Relaxed structures from a DFT study of these cases:
- trimethoxy(propyl)silane adsorbed on Cu2O(100) with 5.6 bridging OH per nm² (a model of copper's native oxide)
- the reaction O-H* + Si(nPr)(OMe)3 → O-Si(nPr)(OMe)2* + MeOH (Si(nPr)(OMe)3 = trimethoxy(propyl)silane) on Cu2O(100) with 5.6 bridging OH per nm² (a model of copper's native oxide)
- the reaction Si(nPr)(OMe)3 → Si(nPr)(OMe)2* + OMe* (Si(nPr)(OMe)3 = trimethoxy(propyl)silane) on Cu2O(100) with 5.6 bridging OH per nm² (a model of copper's native oxide)

They can include metastable forms and reference structures, such as a clean host or a free molecule. Learned potentials proposed many of the starting structures, and made any amorphous part.

A slab (C5Cu64H28O42Si), relaxed in r2SCAN+rVV10 with the first 56 atoms held:
140
Lattice="11.9648 0 0 0 11.9648 0 0 0 32.5" pbc="T T F"
H 2.984 0.804 6.008
H 8.967 0.816 6.012
H 5.975 3.802 6.002
H 11.955 3.81 6.005
H 2.991 6.791 6.003
H 8.97 6.787 6
H -0.001 9.783 6.015
H 5.982 9.79 6.003
O 5.976 2.989 6.521
O 11.957 2.994 6.521
O 2.989 5.976 6.522
O 8.971 5.975 6.521
O 5.98 8.975 6.521
O 11.962 8.967 6.53
O 2.984 11.954 6.526
O 8.966 11.963 6.525
Cu 1.565 0.014 7.71
Cu 4.402 0.014 7.711
Cu 7.549 0.019 7.712
Cu 10.384 0.017 7.71
Cu 1.411 3.013 7.706
Cu 4.558 3.011 7.706
Cu 7.394 3.013 7.707
Cu 10.54 3.014 7.707
Cu 1.57 6.001 7.706
Cu 4.406 5.999 7.708
Cu 7.552 5.999 7.706
Cu 10.388 6.001 7.708
Cu 1.416 8.988 7.714
Cu 4.563 8.997 7.706
Cu 7.397 8.995 7.708
Cu 10.542 8.988 7.713
O 5.975 0.001 8.656
O 2.984 2.988 8.651
O 8.967 2.99 8.653
O 5.98 5.982 8.652
O 11.962 5.983 8.652
O 2.992 8.972 8.655
O 8.968 8.971 8.656
O 11.957 11.963 8.655
Cu 2.983 1.487 9.714
Cu 5.978 1.505 9.71
Cu 8.969 1.488 9.714
Cu 11.958 1.503 9.708
Cu 2.985 4.491 9.708
Cu 5.98 4.481 9.716
Cu 8.97 4.493 9.71
Cu 11.96 4.482 9.714
Cu 2.989 7.469 9.715
Cu 5.978 7.486 9.708
Cu 8.969 7.469 9.718
Cu 11.961 7.485 9.71
Cu 2.986 10.476 9.71
Cu 5.977 10.464 9.718
Cu 8.969 10.476 9.71
Cu 11.958 10.46 9.715
O 0.007 2.99 10.787
O 5.979 2.99 10.789
O 2.958 5.976 10.789
O 8.991 5.978 10.795
O 0.021 8.97 10.794
O 5.994 8.971 10.79
O 2.997 11.961 10.788
O 8.929 11.962 10.789
Cu 10.436 0.011 11.837
Cu 7.449 -0.001 11.882
Cu 1.501 2.986 11.857
Cu 4.496 2.979 11.872
Cu 7.474 2.992 11.858
Cu 10.489 2.996 11.87
Cu 1.488 5.985 11.896
Cu 4.454 5.98 11.859
Cu 7.487 5.97 11.852
Cu 10.48 5.982 11.877
Cu 4.507 8.949 11.869
Cu 1.507 8.959 11.881
Cu 7.497 8.967 11.851
Cu 10.505 8.967 11.877
Cu 4.473 11.948 11.886
Cu 1.499 11.955 11.855
O 11.94 0.005 12.888
O 2.995 2.975 12.929
O 8.979 3 12.916
O 5.973 5.969 12.896
O 3.013 8.931 12.929
O 8.995 8.965 12.923
O 11.959 6.001 12.972
O 5.961 11.961 12.963
Cu 11.938 10.369 13.799
Cu 3.042 10.531 13.848
Cu 2.973 1.415 13.894
Cu 8.975 1.423 13.854
Cu 0.062 1.569 13.851
Cu 6.007 1.577 13.894
Cu 0.046 4.389 13.863
Cu 6.011 4.413 13.866
Cu 3.008 4.538 13.889
Cu 9.002 4.565 13.871
Cu 3.002 7.366 13.907
Cu 9.014 7.39 13.868
Cu 6.094 7.528 13.852
Cu 0.023 7.608 13.879
Cu 6.072 10.375 13.881
Cu 9.004 10.551 13.853
O 8.986 0.006 15.042
O 6.203 8.938 15.042
O 3.064 11.95 15.038
O 0.106 2.97 15.065
O 6.008 3.009 15.064
O 2.98 5.935 15.094
O 8.996 5.978 15.062
O 0.005 9.017 15.097
H 7.083 8.941 15.44
H 9.827 0.029 15.514
H 0.983 2.988 15.474
H 6.83 3.011 15.57
H 3.803 5.932 15.598
H 9.824 5.97 15.56
H 2.287 11.849 15.613
H 11.929 6.351 16.045
O 2.468 8.982 16.069
Si 0.907 9.325 16.411
H 4.451 8.857 16.548
H 11.614 0.625 16.667
O 0.897 10.957 16.703
C 3.529 9.22 16.999
C 11.806 6.062 17.097
H 10.814 11.06 17.127
H 0.104 5.006 17.17
H 3.633 10.291 17.191
C 11.733 11.651 17.218
H 10.75 6.167 17.368
H 1.757 6.786 17.719
C 0.347 8.421 17.938
H 3.344 8.695 17.941
C 0.708 6.928 17.998
H 11.231 8.549 18.077
H 11.886 11.886 18.274
H 0.815 8.945 18.781
H 0.609 6.575 19.03

A slab (C5Cu64H28O42Si), relaxed in r2SCAN+rVV10 with the first 56 atoms held:
140
Lattice="11.9648 0 0 0 11.9648 0 0 0 32.5" pbc="T T F"
H 2.984 0.804 6.008
H 8.967 0.816 6.012
H 5.975 3.802 6.002
H 11.955 3.81 6.005
H 2.991 6.791 6.003
H 8.97 6.787 6
H -0.001 9.783 6.015
H 5.982 9.79 6.003
O 5.976 2.989 6.521
O 11.957 2.994 6.521
O 2.989 5.976 6.522
O 8.971 5.975 6.521
O 5.98 8.975 6.521
O 11.962 8.967 6.53
O 2.984 11.954 6.526
O 8.966 11.963 6.525
Cu 1.565 0.014 7.71
Cu 4.402 0.014 7.711
Cu 7.549 0.019 7.712
Cu 10.384 0.017 7.71
Cu 1.411 3.013 7.706
Cu 4.558 3.011 7.706
Cu 7.394 3.013 7.707
Cu 10.54 3.014 7.707
Cu 1.57 6.001 7.706
Cu 4.406 5.999 7.708
Cu 7.552 5.999 7.706
Cu 10.388 6.001 7.708
Cu 1.416 8.988 7.714
Cu 4.563 8.997 7.706
Cu 7.397 8.995 7.708
Cu 10.542 8.988 7.713
O 5.975 0.001 8.656
O 2.984 2.988 8.651
O 8.967 2.99 8.653
O 5.98 5.982 8.652
O 11.962 5.983 8.652
O 2.992 8.972 8.655
O 8.968 8.971 8.656
O 11.957 11.963 8.655
Cu 2.983 1.487 9.714
Cu 5.978 1.505 9.71
Cu 8.969 1.488 9.714
Cu 11.958 1.503 9.708
Cu 2.985 4.491 9.708
Cu 5.98 4.481 9.716
Cu 8.97 4.493 9.71
Cu 11.96 4.482 9.714
Cu 2.989 7.469 9.715
Cu 5.978 7.486 9.708
Cu 8.969 7.469 9.718
Cu 11.961 7.485 9.71
Cu 2.986 10.476 9.71
Cu 5.977 10.464 9.718
Cu 8.969 10.476 9.71
Cu 11.958 10.46 9.715
O 0.007 2.991 10.786
O 5.996 2.99 10.792
O 2.959 5.976 10.788
O 8.987 5.977 10.793
O 0.025 8.971 10.791
O 5.993 8.971 10.791
O 2.98 11.961 10.789
O 8.916 11.962 10.79
Cu 7.498 8.964 11.849
Cu 1.477 -0.001 11.852
Cu 10.411 0.018 11.854
Cu 1.506 2.985 11.854
Cu 4.507 2.979 11.867
Cu 7.492 2.987 11.864
Cu 10.495 2.983 11.877
Cu 1.487 5.989 11.89
Cu 4.455 5.978 11.855
Cu 7.485 5.969 11.852
Cu 10.478 5.981 11.869
Cu 1.508 8.966 11.883
Cu 4.506 8.952 11.871
Cu 10.505 8.977 11.869
Cu 4.454 11.948 11.887
Cu 7.424 11.961 11.87
O 11.92 0.029 12.89
O 3.005 2.973 12.92
O 8.993 2.972 12.933
O 5.971 5.969 12.894
O 3.014 8.938 12.934
O 8.999 8.971 12.918
O 11.958 6.007 12.962
O 5.941 11.957 12.965
Cu 11.929 10.383 13.781
Cu 2.971 1.417 13.896
Cu 8.896 1.403 13.88
Cu 0.065 1.586 13.86
Cu 5.995 1.577 13.896
Cu 0.05 4.405 13.867
Cu 5.997 4.41 13.86
Cu 2.999 4.533 13.884
Cu 9.016 4.55 13.869
Cu 2.987 7.376 13.913
Cu 9.019 7.394 13.86
Cu 6.062 7.529 13.852
Cu 0.017 7.61 13.873
Cu 6.048 10.366 13.883
Cu 3.04 10.534 13.855
Cu 8.912 10.547 13.86
O 9.004 5.975 15.045
O 3.059 11.955 15.041
O 0.11 2.99 15.067
O 6.002 3.011 15.067
O 2.942 5.933 15.083
O 6.169 8.932 15.055
O 11.951 9.029 15.07
O 8.834 11.95 15.073
H 7.053 8.909 15.445
H 0.979 3.01 15.489
H 9.83 5.971 15.546
H 7.962 11.944 15.488
H 6.831 3.035 15.561
H 3.743 5.935 15.622
H 2.276 11.844 15.61
H 0.062 6.355 16.078
O 2.422 8.963 16.101
H 10.871 11.587 16.306
Si 0.861 9.359 16.399
H 4.396 8.831 16.616
O 0.886 10.994 16.648
H 11.947 0.832 17.02
C 3.473 9.233 17.033
C 11.687 11.738 17.018
C 11.819 6.101 17.125
H 3.593 10.31 17.17
H 0.134 5.056 17.262
H 10.741 6.186 17.302
H 1.687 6.896 17.897
C 0.229 8.501 17.925
H 11.103 8.61 17.98
H 3.266 8.763 17.999
H 11.353 11.452 18.02
C 0.614 7.02 18.071
H 0.625 9.067 18.777
H 0.427 6.7 19.101

A slab (C6Cu64H32O43Si), relaxed in r2SCAN+rVV10 with the first 56 atoms held:
146
Lattice="11.9648 0 0 0 11.9648 0 0 0 32.5" pbc="T T F"
H 2.984 0.804 6.008
H 8.967 0.816 6.012
H 5.975 3.802 6.002
H 11.955 3.81 6.005
H 2.991 6.791 6.003
H 8.97 6.787 6
H -0.001 9.783 6.015
H 5.982 9.79 6.003
O 5.976 2.989 6.521
O 11.957 2.994 6.521
O 2.989 5.976 6.522
O 8.971 5.975 6.521
O 5.98 8.975 6.521
O 11.962 8.967 6.53
O 2.984 11.954 6.526
O 8.966 11.963 6.525
Cu 1.565 0.014 7.71
Cu 4.402 0.014 7.711
Cu 7.549 0.019 7.712
Cu 10.384 0.017 7.71
Cu 1.411 3.013 7.706
Cu 4.558 3.011 7.706
Cu 7.394 3.013 7.707
Cu 10.54 3.014 7.707
Cu 1.57 6.001 7.706
Cu 4.406 5.999 7.708
Cu 7.552 5.999 7.706
Cu 10.388 6.001 7.708
Cu 1.416 8.988 7.714
Cu 4.563 8.997 7.706
Cu 7.397 8.995 7.708
Cu 10.542 8.988 7.713
O 5.975 0.001 8.656
O 2.984 2.988 8.651
O 8.967 2.99 8.653
O 5.98 5.982 8.652
O 11.962 5.983 8.652
O 2.992 8.972 8.655
O 8.968 8.971 8.656
O 11.957 11.963 8.655
Cu 2.983 1.487 9.714
Cu 5.978 1.505 9.71
Cu 8.969 1.488 9.714
Cu 11.958 1.503 9.708
Cu 2.985 4.491 9.708
Cu 5.98 4.481 9.716
Cu 8.97 4.493 9.71
Cu 11.96 4.482 9.714
Cu 2.989 7.469 9.715
Cu 5.978 7.486 9.708
Cu 8.969 7.469 9.718
Cu 11.961 7.485 9.71
Cu 2.986 10.476 9.71
Cu 5.977 10.464 9.717
Cu 8.969 10.476 9.71
Cu 11.958 10.46 9.715
O 5.988 2.991 10.794
O 11.96 2.988 10.785
O 3.009 5.977 10.787
O 8.957 5.977 10.794
O 5.988 8.971 10.791
O 11.94 8.971 10.799
O 3.036 11.963 10.787
O 8.919 11.963 10.786
Cu 1.517 2.986 11.825
Cu 1.511 6.017 11.846
Cu 10.472 6.016 11.837
Cu 1.529 11.919 11.831
Cu 10.431 11.92 11.821
Cu 4.507 0 11.89
Cu 7.463 -0.001 11.903
Cu 4.503 2.993 11.875
Cu 7.468 3.003 11.884
Cu 10.457 2.998 11.853
Cu 4.476 5.977 11.893
Cu 7.481 5.979 11.889
Cu 1.475 8.973 11.874
Cu 4.501 8.965 11.868
Cu 7.464 8.953 11.887
Cu 10.449 8.962 11.887
O 11.959 11.853 12.833
O 2.998 3 12.922
O 8.967 3.005 12.944
O 0.01 6.079 12.896
O 2.997 8.961 12.92
O 5.984 0.004 12.989
O 5.979 5.984 12.951
O 8.95 8.949 12.966
Cu 0.061 4.423 13.71
Cu 0.045 1.454 13.767
Cu 2.999 1.424 13.869
Cu 9.045 1.426 13.881
Cu 5.986 1.59 13.913
Cu 5.979 4.422 13.906
Cu 2.892 4.588 13.85
Cu 9.165 4.561 13.904
Cu 2.892 7.388 13.865
Cu 9.152 7.392 13.922
Cu 5.985 7.545 13.907
Cu 0.012 7.632 13.893
Cu 5.993 10.382 13.911
Cu 11.961 10.36 13.888
Cu 3.016 10.543 13.856
Cu 9.007 10.539 13.887
O 0.224 2.94 14.796
O 2.972 11.959 15.045
O 9.066 0.003 15.068
O 5.968 3.012 15.098
O 2.734 5.988 15.097
O 9.334 5.971 15.087
O 5.968 8.958 15.094
O 11.89 9.009 15.135
H 10.243 5.963 15.43
H 11.57 3.025 15.547
H 9.926 11.94 15.507
H 6.794 3.019 15.598
H 6.79 8.954 15.601
H 3.778 11.955 15.575
H 3.501 5.99 15.684
H 1.154 5.823 15.881
H 1.895 9.073 15.871
C 0.853 9.051 16.22
H 2.512 3.591 16.322
O 0.25 5.712 16.254
H 0.713 8.166 16.846
H 0.677 9.952 16.814
H 1.687 2.246 17.04
H 4.171 1.951 17.112
O 10.922 3.655 17.086
C 2.335 3.093 17.283
H 9.437 2.298 17.444
Si 0.051 4.794 17.591
C 3.66 2.587 17.838
H 10.443 7.292 17.805
C 10.263 2.767 17.98
H 4.331 3.419 18.067
H 9.362 5.918 18.104
C 1.615 4.051 18.244
H 10.946 1.986 18.328
H 2.284 4.875 18.524
C 10.192 6.499 18.517
H 3.51 2.016 18.757
H 9.869 3.305 18.846
O 11.325 5.673 18.778
H 1.388 3.537 19.187
H 9.882 6.95 19.458
